Relaxed structures: Os3Sn on amorphous ZrO2

The learned potential PET-MAD made the oxide and the electrode by melting and quenching. DFT then relaxed the atoms toward forces of 0.1 eV/Å.

A periodic stack of oxide and electrode (O84Os53Sn17Zr42), relaxed in r2SCAN:
196
Lattice="10.5 0 0 0 10.5 0 0 0 27.4137" pbc="T T T"
O 9.343 1.189 0.022
Zr 4.163 2.582 0.016
O 7.405 5.591 0.079
Zr 1.873 6.377 0.332
O 3.958 7.596 0.301
Zr 10.113 9.643 0.736
O 4.041 0.586 0.874
Zr 0.207 2.729 0.932
O 8.761 7.908 0.875
O 1.224 4.603 1.133
O 0.995 0.755 1.168
Zr 7.523 1.402 1.204
O 0.966 8.065 1.239
O 5.934 2.981 1.318
O 5.912 8.796 1.545
O 8.712 3.176 1.555
O 5.624 5.957 1.889
O 8.501 10.195 1.921
O 3.295 2.801 2.032
Zr 7.469 4.811 1.974
O 2.808 6.354 2.276
Zr 2.623 0.53 2.378
O 3.22 9.116 2.356
Zr 7.767 8.324 2.517
Zr 4.559 7.597 2.686
O 0.592 2.89 2.983
O 8.341 6.263 2.985
O 6.65 1.242 3.138
Zr 2.05 4.45 3.149
Zr 5.07 2.736 3.294
Zr 1.566 7.964 3.315
O 1.168 10.022 3.567
O 0.772 6.041 3.733
O 9.558 8.371 3.693
O 6.658 4.091 3.751
O 3.696 1.136 4.036
O 6.219 7.999 3.955
O 3.922 4.321 4.113
O 9.312 1.099 4.196
O 3.29 7.712 4.455
Zr 9.617 6.541 4.79
Zr 10.313 2.781 4.931
O 9.31 4.542 4.938
Zr 7.386 1.014 5.067
O 1.625 3.743 5.119
Zr 10.271 9.965 5.078
O 5.609 2.301 5.352
O 0.823 8.129 5.498
Zr 7.174 4.362 5.675
O 8.313 9.675 5.677
O 7.728 6.452 5.758
Zr 4.188 0.837 5.938
Zr 6.582 8.242 5.94
O 5.878 10.271 5.911
O 8.202 2.585 6.044
O 0.589 1.115 6.103
Zr 3.558 4.251 6.148
Zr 2.877 7.768 6.487
O 5.465 4.687 6.578
O 4.874 7.712 6.577
O 2.659 5.838 6.809
O 3.107 9.917 6.947
O 3.228 2.361 6.98
Sn 1.432 1.723 7.927
Sn 10.341 6.479 8.309
Sn 7.584 7.582 8.772
Os 3.403 9.565 8.955
Sn 10.323 3.6 9.302
Sn 9.749 10.045 9.567
Sn 7.114 0.762 9.683
Sn 5.276 3.462 9.898
Os 3.49 7.247 9.876
Os 1.179 8.274 9.892
Os 5.605 9.006 9.971
Os 5.752 6.09 10.106
Os 1.657 0.568 10.23
Os 8.383 5.335 10.18
Os 1.59 5.57 10.409
Os 4.32 1.059 10.823
Os 2.353 3.052 10.816
Os 8.319 2.754 11.085
Os 9.973 7.068 11.462
Os 3.072 9.367 11.479
Os 7.454 7.145 11.732
Os 3.861 5.327 11.754
Os 0.201 2.344 12.048
Os 4.89 7.65 12.066
Os 0.486 9.604 12.126
Os 6.858 9.705 12.118
Os 6.667 4.632 12.175
Os 6.349 1.792 12.446
Os 9.524 4.645 12.411
Os 1.974 7.177 12.403
Os 8.783 0.673 12.727
Os 2.532 1.062 12.662
Os 4.161 3.055 12.705
Os 1.577 4.426 12.827
Os 8.906 8.555 13.298
Os 4.724 10.215 13.278
Os 7.932 3.164 13.911
Os 5.141 5.732 14.041
Os 0.08 6.371 13.991
Os 7.983 5.91 14.091
Os 6.39 8.013 14.196
Os 0.517 0.942 14.254
Os 3.699 7.998 14.374
Os 1.177 8.764 14.528
Os 10.454 3.373 14.627
Os 2.569 2.802 14.72
Os 2.59 5.679 14.755
Os 2.845 0.242 15.133
Sn 5.384 1.869 15.084
Sn 8.598 0.163 15.332
Os 9.181 7.845 15.7
Os 6.711 4.666 15.933
Os 5.129 9.588 15.871
Os 4.281 4.273 16.228
Os 9.452 5.225 16.177
Os 5.201 7.018 16.316
Os 8.11 2.64 16.354
Os 0.932 6.872 16.375
Os 1.438 4.348 16.575
Os 2.919 8.455 16.746
Os 7.233 8.612 16.816
Sn 0.65 9.899 17.079
Os 6.685 0.66 17.251
Sn 2.745 2.163 17.484
Sn 3.136 6.057 18.026
Sn 7.65 6.271 17.992
Sn 5.903 3.069 18.139
Sn 10.04 3.111 18.082
Sn 4.247 10.207 18.415
Sn 8.575 9.973 18.751
O 6.252 3.784 20.059
O 5.221 6.354 20.245
O 0.579 7.569 20.577
O 1.609 0.113 20.779
O 8.99 5.257 20.908
O 3.639 2.34 20.979
Zr 7.029 6.246 21.05
O 7.432 8.265 21.118
O 2.47 5.295 21.322
Zr 0.439 5.752 21.346
Zr 0.281 9.339 21.313
O 5.464 0.638 21.386
O 7.811 1.793 21.4
Zr 3.446 0.23 21.542
Zr 5.649 2.771 21.647
O 0.467 3.557 21.63
Zr 3.937 6.777 21.668
Zr 7.258 10.184 21.722
Zr 8.89 3.376 21.854
O 3.437 8.721 22.198
Zr 2.459 3.348 22.255
O 9.2 10.057 22.403
O 7.136 4.462 22.471
O 5.812 6.853 22.653
O 4.317 3.984 22.95
O 2.802 1.265 23.214
O 0.257 6.064 23.252
O 0.864 8.856 23.303
O 6.37 2.32 23.562
O 3.434 6.409 23.585
O 6.326 9.845 23.568
O 9.285 3.324 23.855
O 1.895 3.89 24.259
Zr 6.168 7.933 24.316
Zr 2.547 8.075 24.413
Zr 9.676 9.529 24.38
O 8.262 7.994 24.508
Zr 6.886 4.171 24.566
O 0.322 0.81 24.779
O 8.232 0.383 24.895
Zr 3.617 4.809 24.901
Zr 0.043 4.999 24.967
Zr 6.271 1.064 25.071
O 8.482 5.407 25.072
O 5.632 5.732 25.145
O 4.42 8.526 25.135
Zr 2.342 0.94 25.203
Zr 9.334 2.013 25.477
O 4.936 3.212 25.595
O 4.385 0.607 25.749
O 2.204 6.401 25.659
O 2.157 9.553 25.754
O 7.436 2.694 25.906
O 9.88 8.947 26.314
O 10.413 3.463 26.406
Zr 8.574 7.093 26.431
O 6.465 7.897 26.452
O 10.432 6.23 26.607
O 2.335 2.276 26.709
O 3.772 4.897 27.107
O 6.494 0.419 27.163
Zr 4.841 9.473 27.238
Zr 5.416 6.209 27.268

A periodic stack of oxide and electrode (O84Os53Sn17Zr42), relaxed in r2SCAN:
196
Lattice="10.5 0 0 0 10.5 0 0 0 27.7314" pbc="T T T"
Zr 6.543 5.964 0.131
O 5.447 10.194 0.338
Zr 6.732 1.446 0.413
Zr 1.635 3.521 0.396
O 2.6 1.679 0.587
Zr 8.991 3.787 0.647
O 0.186 5.143 0.951
O 2.567 6.929 1.279
O 10.28 7.737 1.413
Zr 8.723 9.277 1.442
O 10.433 2.577 1.465
O 8.242 5.604 1.634
O 7.365 3.217 1.654
Zr 1.671 8.931 1.777
O 2.979 3.869 1.912
O 5.5 5.525 1.927
O 5.368 1.669 2.031
O 0.041 10.174 2.067
O 8.072 0.653 2.292
O 3.093 10.287 2.463
Zr 3.464 1.865 2.558
Zr 3.49 5.781 2.699
O 7.686 8.275 2.728
Zr 10.136 6.171 2.811
Zr 10.037 1.362 3.119
Zr 7.003 4.826 3.177
O 1.523 1.91 3.554
O 1.372 5.439 3.612
O 1.938 8.315 3.65
O 4.316 7.343 3.71
O 5.656 10.052 3.719
Zr 6.708 1.356 3.811
O 5.865 3.383 3.954
O 8.563 2.443 4.078
O 8.925 5.117 4.059
Zr 3.804 9.377 4.27
O 9.962 7.529 4.38
Zr 6.844 8.571 4.537
O 3.88 1.429 4.569
O 3.745 4.814 4.588
O 6.706 6.338 4.704
O 7.852 10.337 4.917
O 10.398 0.506 5.072
Zr 1.812 1.41 5.46
Zr 1.679 4.727 5.523
Zr 1.136 7.957 5.551
O 0.314 3.151 5.717
Zr 4.679 6.474 5.728
O 2.403 9.9 5.653
Zr 4.869 3.197 5.781
Zr 8.784 6.255 5.832
O 5.119 8.486 5.753
O 6.655 2.082 5.894
O 2.643 6.667 5.992
Zr 8.768 2.772 6.095
O 2.786 3.065 6.285
O 0.26 6.017 6.278
O 8.029 8.127 6.257
Zr 9.093 9.968 6.469
O 8.347 4.544 6.747
O 5.317 4.84 6.697
O 0.154 8.895 6.987
O 9.248 1.287 7.441
Sn 3.886 7.053 8.881
Sn 3.772 2.242 9.117
Sn 6.566 10.429 9.105
Sn 10.204 1.057 9.347
Sn 7.073 3.714 9.262
Sn 8.422 7.226 9.594
Os 0.657 8.534 9.957
Os 1.302 3.292 10.363
Os 3.686 4.687 10.402
Os 6.096 5.964 10.439
Os 5.47 8.429 10.736
Os 1.956 0.781 10.753
Os 1.76 6.326 10.811
Os 8.86 9.765 10.807
Os 4.511 0.403 11.005
Os 2.908 8.796 10.995
Os 9.298 2.86 11.114
Os 7.078 1.734 11.213
Os 8.072 4.982 11.684
Os 5.588 3.705 11.785
Os 3.245 2.706 12.039
Os 0.062 4.879 12.025
Os 4.067 6.662 12.041
Os 9.983 7.488 12.017
Os 6.702 10.013 12.211
Os 7.458 7.576 12.338
Os 0.507 9.771 12.286
Os 0.723 2.356 12.697
Os 9.027 0.67 12.99
Os 2.016 7.688 13.138
Os 2.786 0.384 13.208
Os 5.253 1.458 13.196
Os 2.405 4.968 13.205
Os 6.147 5.556 13.307
Os 4.527 8.932 13.368
Sn 8.338 3.121 13.815
Os 8.823 6.126 14.015
Os 4.489 3.769 14.207
Os 9.076 8.713 14.313
Os 0.29 4.359 14.606
Os 4.012 6.66 14.608
Os 0.608 0.431 14.725
Os 6.654 10.241 14.685
Os 2.242 2.435 14.933
Os 6.608 7.539 14.854
Os 0.628 6.925 15.221
Os 2.35 9.004 15.27
Os 4.305 0.789 15.421
Os 6.46 2.244 15.562
Os 8.751 0.545 15.777
Os 2.5 4.893 15.848
Os 6.162 4.921 15.772
Os 4.771 8.913 16.109
Os 8.521 4.316 16.237
Os 10.481 2.471 16.298
Os 8.806 7.019 16.445
Os 0.135 9.143 16.488
Os 4.165 3.006 16.698
Os 2.019 0.8 16.927
Os 0.245 5.155 17.107
Sn 7.365 9.097 17.179
Sn 4.411 6.256 17.437
Sn 8.187 2.181 17.921
Sn 2.509 8.647 18.046
Sn 4.516 0.41 18.216
Sn 1.858 3.325 18.282
Sn 7.294 5.704 18.346
Sn 10.441 0.376 18.646
Sn 10.311 7.376 18.691
Sn 5.721 3.132 19.037
O 7.61 9.126 20.608
O 4.169 9.817 20.673
O 0.422 5.357 20.997
O 5.291 2.964 21.207
O 3.069 4.982 21.374
O 1.105 8.549 21.413
Zr 9.437 8.868 21.387
O 8.1 3.732 21.468
Zr 5.946 9.527 21.596
Zr 1.885 6.545 21.683
O 9.477 0.267 21.986
Zr 2.683 9.797 22.016
O 8.806 6.88 22.078
Zr 3.604 3.35 22.249
Zr 9.448 4.951 22.17
O 2.478 1.486 22.31
O 3.371 7.785 22.498
O 6.694 0.556 22.697
Zr 6.607 3.479 22.775
O 6.189 7.965 22.852
O 4.373 9.939 23.283
O 5.09 4.743 23.363
O 1.184 6.443 23.582
Zr 8.612 0.448 23.736
O 9.184 8.856 23.658
O 1.3 10.025 23.739
O 10.338 4.064 23.846
O 4.895 2.465 23.872
O 7.855 4.972 23.862
Zr 7.892 7.108 23.958
O 2.522 3.569 24.086
Zr 1.509 1.471 24.156
O 7.563 2.346 24.238
Zr 4.502 7.869 24.198
Zr 5.487 0.661 24.53
O 10.02 1.569 24.695
Zr 0.618 8.274 24.797
Zr 1.331 4.929 25.036
O 9.567 6.717 25.132
O 7.195 10.165 25.125
O 2.619 8.282 25.23
Zr 8.869 3.52 25.278
Zr 4.466 4.085 25.329
O 3.808 6.106 25.251
O 6.423 7.385 25.308
O 2.878 1.088 25.488
O 4.761 9.493 25.704
O 0.207 3.717 26.435
O 5.341 1.688 26.498
O 1.268 6.406 26.481
O 2.799 4.163 26.622
O 10.405 8.671 26.573
O 5.805 4.58 26.666
Zr 6.516 9.003 26.748
O 8.449 5.127 26.832
O 8.203 2.495 26.993
Zr 3.12 7.275 26.979
Zr 3.704 0.349 27.183
Zr 9.826 6.763 27.222
O 5.121 7.361 27.558
O 7.902 10.301 27.64
O 7.901 7.682 27.685
O 2.636 9.176 27.709

A periodic stack of oxide and electrode (O84Os53Sn17Zr42), relaxed in r2SCAN:
196
Lattice="10.5 0 0 0 10.5 0 0 0 27.5294" pbc="T T T"
Zr 7.551 9.98 -0.002
Zr 3.821 4.594 0.129
O 5.599 5.763 0.137
O 9.336 3.787 0.279
Zr 7.378 2.581 0.36
O 1.649 8.687 0.475
O 9.6 9.432 0.746
O 0.727 1.317 0.75
O 6.013 0.692 1.003
O 2.832 6.128 1.032
O 3.264 0.333 1.209
O 8.479 1.1 1.175
O 7.906 6.418 1.262
Zr 5.912 7.262 1.498
O 0.118 6.377 1.605
O 1.198 3.852 1.66
O 4.537 8.694 1.709
O 7.224 8.903 1.953
Zr 2.471 2.13 2.073
O 7.234 3.664 2.082
O 3.9 4.011 2.198
Zr 9.635 4.355 2.319
Zr 2.434 9.135 2.289
Zr 9.975 0.554 2.405
Zr 9.101 7.71 2.436
Zr 5.425 10.33 2.91
O 1.578 0.519 3.032
Zr 2.229 5.334 2.985
O 4.245 1.62 3.117
O 0.175 9.013 3.068
O 9.913 2.561 3.224
Zr 5.66 3.127 3.243
O 5.779 6.642 3.343
O 8.731 5.775 3.423
O 2.381 7.366 3.41
O 6.618 1.411 3.752
O 3.716 9.741 3.899
O 9.008 0.173 4.119
O 0.457 4.908 4.051
O 2.223 2.832 4.164
O 8.679 7.953 4.48
O 6.281 9.504 4.704
Zr 2.612 0.704 4.95
O 3.028 5.415 4.904
O 5.595 3.98 4.996
Zr 6.287 7.468 5.039
Zr 0.356 3.04 5.261
Zr 9.428 6.026 5.285
Zr 10.26 9.357 5.28
Zr 7.534 0.471 5.441
Zr 2.645 7.473 5.439
O 0.602 1.053 5.55
O 1.872 9.377 5.642
O 0.456 7.295 5.697
O 9.148 4.086 5.953
O 7.402 6.053 5.968
O 4.567 7.521 5.972
O 3.804 1.714 6.113
Zr 3.519 3.69 6.099
O 7.286 2.122 6.527
O 8.796 9.835 6.539
Zr 6.909 4.052 6.593
O 1.639 3.675 6.656
O 5.028 3.929 7.524
Sn 2.056 7.997 8.72
Sn 9.253 1.285 9.043
Sn 6.995 6.012 9.184
Sn 9.965 6.391 9.196
Sn 5.087 2.78 9.483
Sn 5.353 10.194 10.391
Os 2.384 1.918 10.676
Os 7.657 2.635 10.805
Os 2.607 9.762 10.752
Os 3.03 6.932 10.941
Os 10.456 2.972 10.984
Os 0.221 0.257 11.075
Os 3.239 4.235 11.089
Os 5.583 7.263 11.14
Os 8.043 10.399 11.06
Os 0.589 8.036 11.208
Os 5.95 4.625 11.32
Os 8.695 4.939 11.34
Os 8.355 7.704 11.251
Os 0.895 5.367 11.39
Os 3.696 0.821 12.645
Os 6.364 1.096 12.689
Os 9.094 1.529 12.811
Os 4.006 8.648 12.801
Os 6.689 8.898 12.837
Os 1.264 1.909 12.954
Os 4.671 3.127 12.978
Os 4.423 5.911 13.005
Os 7.102 6.242 12.987
Os 9.518 9.352 12.953
Os 9.823 6.646 13.142
Os 1.613 9.677 13.148
Os 7.36 3.573 13.253
Os 1.975 6.95 13.273
Os 10.133 3.956 13.357
Os 2.335 4.319 13.499
Os 5.136 10.191 14.706
Os 5.447 7.549 14.841
Os 7.797 10.477 14.764
Os 0.101 0.422 14.892
Os 5.82 4.934 15.01
Os 8.071 7.917 14.991
Os 0.33 8.235 14.999
Os 2.736 0.739 15.069
Os 8.48 5.056 15.14
Os 0.63 5.538 15.22
Os 2.993 8.626 15.161
Os 8.872 2.436 15.33
Os 3.342 5.948 15.338
Sn 6.143 2.164 15.393
Os 1.126 2.81 15.386
Os 3.736 3.317 15.532
Os 6.592 9.239 16.703
Os 9.336 9.472 16.744
Os 6.902 6.512 16.834
Os 9.568 6.82 16.829
Os 9.922 4.096 16.991
Os 3.977 10.165 17.094
Os 2.526 1.718 17.341
Os 10.456 1.444 17.354
Sn 4.372 7.581 17.582
Sn 2.233 4.47 17.651
Sn 7.825 1.023 17.782
Sn 5.294 4.563 17.802
Sn 1.282 7.206 18.253
Sn 1.524 9.997 18.511
Sn 4.97 1.757 18.581
Sn 8.397 5.367 18.91
Sn 7.836 8.301 18.908
Sn 0.224 3.092 19.456
O 1.411 6.652 20.397
O 2.052 10.213 20.703
O 4.549 1.601 20.764
O 4.002 4.802 20.769
O 4.123 8.1 20.918
O 6.77 3.585 21.129
O 9.894 8.747 21.196
Zr 4.107 10.087 21.18
Zr 3.182 6.475 21.433
Zr 4.838 3.35 21.757
Zr 0.143 6.94 21.941
O 9.64 5.162 21.994
O 6.024 9.855 22.06
Zr 0.598 10.165 22.112
O 6.904 6.77 22.236
Zr 7.904 8.899 22.16
Zr 7.675 4.764 22.306
O 1.116 1.724 22.495
Zr 0.354 3.592 22.696
O 1.665 8.149 22.741
O 1.521 5.383 22.806
O 8.997 0.059 22.87
O 3.593 0.053 23.119
O 3.578 3.125 23.341
O 4.002 6.122 23.286
O 9.275 7.636 23.342
O 9.053 3.104 23.472
O 6.061 4.387 23.505
O 6.681 1.55 23.919
Zr 5.819 6.929 23.918
O 1.078 10.284 24.036
O 7.076 8.794 24.097
Zr 2.376 1.495 24.249
Zr 5.496 10.296 24.193
O 4.467 8.456 24.401
Zr 8.696 1.297 24.529
O 1.353 3.353 24.593
Zr 2.668 5.035 24.564
Zr 2.411 8.703 24.619
O 7.384 6.303 24.986
O 4.356 1.506 25.145
Zr 5.74 3.113 25.118
Zr 8.894 7.961 25.284
O 2.464 6.873 25.482
O 4.318 4.554 25.61
O 0.002 1.593 25.803
O 0.521 8.369 25.771
O 9.03 9.966 25.759
O 2.533 10.453 25.95
O 7.296 3.897 26.173
O 5.682 10.052 26.248
O 7.586 1.353 26.269
O 9.675 6.346 26.418
O 1.76 4.833 26.622
Zr 0.426 10.19 26.801
Zr 7.771 5.722 26.935
O 7.48 8.02 26.86
Zr 0.706 3.082 27.092
Zr 4.367 0.851 27.175
O 5.326 2.787 27.292
Zr 1.105 6.812 27.294
O 2.811 2.638 27.474

A periodic stack of oxide and electrode (O84Os53Sn17Zr42), relaxed in r2SCAN:
196
Lattice="10.5 0 0 0 10.5 0 0 0 27.0514" pbc="T T T"
O 6.355 3.482 0.062
Zr 7.928 4.952 0.145
O 8.883 2.774 0.208
O 8.378 10.196 0.249
Zr 6.983 1.449 0.268
Zr 4.186 9.335 0.351
Zr 4.337 5.704 0.464
O 2.356 5.699 0.634
O 0.148 0.981 1.026
O 8.465 6.977 1.213
O 0.763 3.448 1.292
O 3.838 7.625 1.427
O 0.242 8.742 1.352
O 2.854 10.378 1.378
O 5.381 1.001 1.598
O 3.613 3.788 1.73
O 6.006 8.821 1.835
O 0.4 6.212 1.954
O 8.208 4.314 2.099
O 5.593 5.813 2.124
O 7.79 1.458 2.229
Zr 9.501 2.596 2.222
Zr 1.806 4.759 2.462
Zr 1.169 10.369 2.474
Zr 4.082 2.073 2.75
Zr 9.64 7.514 2.923
Zr 6.806 10.345 3.093
Zr 4.829 7.516 3.204
O 8.618 9.326 3.225
Zr 6.839 4.83 3.459
O 2.399 1.222 3.578
O 10.316 1.172 3.609
O 0.034 3.786 3.666
O 3.032 6.229 3.689
O 5.392 3.35 3.824
O 8.146 6.379 4.032
O 0.639 8.979 4.018
O 5.221 0.799 4.237
O 2.65 3.669 4.28
O 6.116 8.737 4.435
O 3.502 8.7 4.518
O 0.238 6.425 4.581
O 5.588 6.108 4.749
O 7.736 0.724 4.896
Zr 1.055 2.395 4.897
O 7.858 3.66 4.862
Zr 1.912 7.479 5.05
Zr 9.478 10.212 5.052
Zr 4.003 4.793 5.31
Zr 9.523 4.894 5.368
Zr 6.317 2.219 5.486
Zr 4.817 9.665 5.83
Zr 7.221 7.288 5.851
O 8.612 8.629 5.875
O 0.415 0.821 6.097
O 0.247 3.674 6.244
O 2.945 6.188 6.35
O 5.295 3.745 6.364
O 8.385 5.896 6.689
O 5.267 0.919 6.766
O 5.765 8.261 6.935
Sn 0.261 8.275 7.631
Sn 3.093 3.058 8.058
Os 2.689 7.145 8.137
Sn 0.834 1.15 8.306
Sn 7.983 1.158 8.25
Os 4.604 8.645 8.599
Os 5.351 0.922 8.821
Sn 5.446 5.333 9.031
Sn 8.57 4.891 9.244
Os 9.765 9.833 9.549
Os 2.063 9.349 9.576
Os 2.577 5.11 9.817
Os 0.736 6.889 9.907
Os 9.536 2.284 10.046
Os 7.269 9.498 9.956
Os 3.091 1.07 10.127
Os 8.706 7.406 10.283
Os 4.766 3.068 10.366
Os 5.966 7.431 10.575
Os 3.349 7.459 10.655
Os 0.372 4.497 10.8
Os 4.915 9.871 10.851
Os 6.664 1.474 11.02
Os 0.808 0.639 11.18
Os 2.422 3.157 11.444
Os 8.275 3.661 11.811
Os 4.3 5.304 11.759
Os 0.406 8.554 11.851
Sn 8.844 0.075 12.131
Os 6.897 5.706 12.246
Os 2.719 9.54 12.21
Os 4.366 1.379 12.308
Os 10.408 2.597 12.501
Os 9.516 6.235 12.461
Os 7.478 8.242 12.471
Os 6.042 3.397 12.807
Os 4.893 8.123 12.93
Os 2.404 7.065 13.093
Os 1.107 4.8 13.26
Os 6.2 10.408 13.291
Sn 3.479 3.616 13.807
Sn 1.407 1.014 13.952
Os 8.033 1.937 13.991
Os 9.411 8.54 14.138
Os 9.424 4.125 14.302
Os 5.237 5.792 14.296
Os 7.945 6.396 14.485
Os 3.816 10.354 14.459
Os 1.369 8.885 14.561
Os 5.363 1.887 14.849
Os 0.144 6.511 14.926
Os 6.408 8.367 14.968
Os 7.02 4.003 15.178
Os 2.655 5.623 15.349
Os 3.801 7.906 15.278
Os 9.876 0.052 15.505
Os 1.073 3.461 15.64
Os 7.224 0.161 15.712
Os 3.028 1.994 15.999
Os 9.076 2.503 16.279
Os 4.664 4.078 16.316
Os 2.306 10.001 16.544
Sn 9.248 5.28 16.963
Sn 5.955 6.447 16.953
Sn 1.574 7.411 17.188
Sn 5.011 9.652 17.248
Sn 6.584 2.426 17.441
Sn 0.719 1.402 17.635
Sn 2.501 4.403 17.89
Sn 8.655 10.294 17.927
O 7.592 1.757 20.534
O 5.731 6.8 20.49
O 0.782 9.489 20.499
O 0.95 2.512 20.578
O 8.058 5.169 20.595
O 5.996 9.704 20.848
O 3.27 0.763 20.863
O 0.533 6.12 20.863
O 5.184 3.812 21.122
O 3.238 7.676 21.12
Zr 7.819 10.336 21.077
Zr 7.24 3.477 21.326
Zr 1.125 0.728 21.47
Zr 0.603 4.266 21.505
Zr 7.451 6.75 21.494
Zr 1.204 7.908 21.514
Zr 4.366 5.906 21.557
O 8.614 8.459 21.66
Zr 4.18 9.57 21.711
Zr 3.793 2.477 21.89
O 2.736 4.399 21.907
O 9.675 0.682 22.114
O 9.2 3.627 22.422
O 6.03 5.885 22.846
O 2.334 9.482 22.811
O 2.032 1.857 23.008
O 4.583 0.794 23.085
O 7.427 10.385 23.137
O 6.89 2.775 23.191
O 8.545 6.526 23.38
O 0.441 8.012 23.433
O 0.758 4.816 23.473
O 3.61 6.492 23.498
O 4.953 8.664 23.48
Zr 8.708 1.611 23.7
O 4.105 3.258 23.798
Zr 9.019 8.611 23.823
Zr 9.346 4.886 24.226
Zr 2.634 4.801 24.267
Zr 5.804 10.336 24.541
Zr 2.582 8.24 24.551
Zr 5.593 6.862 24.67
O 9.545 10.39 24.723
Zr 2.983 1.455 24.81
O 9.823 2.847 24.814
O 7.082 8.386 24.893
Zr 5.871 3.3 24.976
O 7.524 4.608 25.131
O 7.256 1.451 25.258
O 1.785 6.37 25.305
O 3.599 10.005 25.368
O 4.615 5.027 25.526
O 2.177 3.299 25.627
O 4.852 1.672 25.712
O 1.25 0.907 25.792
O 4.176 7.616 25.96
O 9.438 8.066 25.977
O 1.498 8.665 26.222
O 9.842 5.279 26.274
Zr 0.437 2.636 26.514
O 5.982 9.926 26.573
Zr 10.376 9.958 26.581
O 6.451 6.497 26.655
Zr 0.656 6.853 27.003
Zr 7.547 8.365 27.038
